Relaxed point defects in SiC2Be2 (P-4m2)

Each is one defect in a periodic cell, named by the atoms that it adds and removes. Nearby atoms may have rearranged, and its site needn't be the most stable one. Unless it was free, the lattice is the bulk crystal's, which may come from another functional.

One interstitial H atom (Be56C56HSi28), relaxed in r2SCAN with the lattice free:
141
Lattice="6.1205 0 -0.0042 -6.1205 6.1304 0.0042 15.2802 -15.3261 30.5336" pbc="T T T"
C 0.013 1.532 1.075
C 3.072 1.532 1.075
C -3.049 4.599 1.08
C 0.013 4.6 1.075
Si -1.516 1.53 2.159
Si 1.542 1.533 2.161
Si -4.579 4.599 2.165
Si -1.516 4.601 2.159
C 1.542 0.001 3.27
C 4.605 0.001 3.263
C -1.513 3.066 3.259
C 1.541 3.066 3.263
Si 3.079 0.001 4.347
Si -3.042 3.066 4.336
Si 0.011 3.066 4.35
Si 0.01 0.001 4.357
C 3.087 -1.539 5.444
C 3.086 1.54 5.444
C 6.13 -1.535 5.463
C 0.009 1.536 5.467
Si 7.685 -1.616 6.473
Si 4.592 -1.537 6.527
Si -1.528 1.538 6.531
Si 1.565 1.617 6.478
H 0.392 0.001 7.406
C 1.48 0.001 7.641
C 4.579 -3.065 7.714
C 7.649 -3.065 7.718
C 4.554 0.001 7.732
Be 3.054 -3.065 8.674
Be 6.097 -3.065 8.662
Be 3.032 0 8.741
Be 4.559 -1.55 8.84
Be 4.559 1.551 8.84
Be 7.636 -1.583 8.857
Be 6.021 0 8.875
Be 1.516 1.584 8.862
C 6.104 -4.602 9.861
C 9.152 -4.603 9.851
C 3.031 -1.526 9.855
C 6.103 -1.528 9.861
Be 6.098 -3.065 10.925
Be 9.152 -3.065 10.92
Be 3.037 0.001 10.939
Be 7.63 -4.597 10.974
Be 10.685 -4.598 10.963
Be 4.564 -1.532 10.968
Be 7.63 -1.532 10.974
Be 6.104 0.001 10.984
C 4.566 -3.065 12.013
C 7.628 -3.065 12.018
C 1.51 0.001 12.031
C 4.568 0.001 12.023
Be 9.159 -6.13 13.113
Be 12.219 -6.13 13.124
Be 7.63 -4.595 13.122
Be 10.688 -4.596 13.116
Be 6.099 -3.065 13.106
Be 9.158 -3.065 13.104
Be 4.568 -1.534 13.121
Be 7.63 -1.534 13.122
C 6.099 -4.596 14.182
C 9.16 -4.596 14.179
C 3.04 -1.533 14.184
C 6.099 -1.533 14.182
Be 10.69 -7.663 15.274
Be 13.751 -7.663 15.272
Be 9.161 -6.13 15.276
Be 12.22 -6.13 15.279
Be 7.631 -4.596 15.276
Be 10.69 -4.596 15.273
Be 6.1 -3.065 15.277
Be 9.161 -3.065 15.275
C 7.631 -6.13 16.342
C 10.691 -6.13 16.34
C 4.571 -3.065 16.344
C 7.631 -3.065 16.342
Be 10.692 -7.663 17.429
Be 13.753 -7.663 17.427
Be 9.162 -6.13 17.443
Be 12.222 -6.13 17.442
Be 7.632 -4.597 17.432
Be 10.692 -4.597 17.429
Be 6.102 -3.065 17.444
Be 9.162 -3.065 17.442
C 9.163 -7.662 18.501
C 12.223 -7.663 18.499
C 6.103 -4.597 18.503
C 9.163 -4.597 18.501
Be 12.224 -9.195 19.62
Be 15.284 -9.195 19.618
Be 10.694 -7.662 19.572
Be 13.754 -7.663 19.57
Be 9.164 -6.13 19.622
Be 12.224 -6.13 19.621
Be 7.633 -4.597 19.574
Be 10.694 -4.597 19.572
C 10.694 -9.195 20.661
C 13.755 -9.195 20.659
C 7.634 -6.13 20.663
C 10.694 -6.13 20.661
Be 10.695 -10.728 21.678
Be 13.755 -10.728 21.676
Be 7.635 -7.663 21.68
Be 10.695 -7.662 21.678
Be 9.165 -9.195 21.857
Be 12.225 -9.195 21.855
Be 6.105 -6.13 21.859
Be 9.165 -6.13 21.857
C 12.226 -10.728 22.807
C 15.286 -10.728 22.805
C 9.166 -7.663 22.809
C 12.226 -7.663 22.807
Si 10.697 -10.728 23.976
Si 13.757 -10.728 23.974
Si 7.637 -7.663 23.978
Si 10.697 -7.662 23.976
C 16.818 -12.26 25.048
C 13.758 -12.26 25.051
C 10.698 -9.195 25.053
C 13.758 -9.195 25.051
Si 15.289 -12.26 26.149
Si 12.228 -12.26 26.151
Si 9.168 -9.195 26.153
Si 12.229 -9.195 26.151
C 12.229 -10.728 27.238
C 15.289 -10.728 27.236
C 9.169 -7.662 27.24
C 12.229 -7.662 27.238
Si 13.76 -13.793 28.333
Si 16.821 -13.793 28.331
Si 10.7 -10.728 28.335
Si 13.76 -10.728 28.333
C 13.761 -12.26 29.425
C 16.821 -12.26 29.421
C 10.701 -9.195 29.425
C 13.761 -9.195 29.423
Si 12.23 -12.26 30.519
Si 15.293 -12.26 30.515
Si 9.171 -9.195 30.518
Si 12.232 -9.195 30.517
